Relaxed crystal structures

Mg3Nb6O11 (P-3m1), relaxed in PBEsol:
{"group": "P-3m1", "cell": {"a": 6.02, "c": 7.463}, "sites": [["Mg", "1a", 0, 0, 0], ["Mg", "2d", "1/3", "2/3", 0.0767], ["Nb", "6i", 0.155, 0.845, 0.6525], ["O", "2d", "1/3", "2/3", 0.8125], ["O", "3f", 0.5, 0, 0.5], ["O", "6i", 0.1557, 0.8443, 0.1748]]}
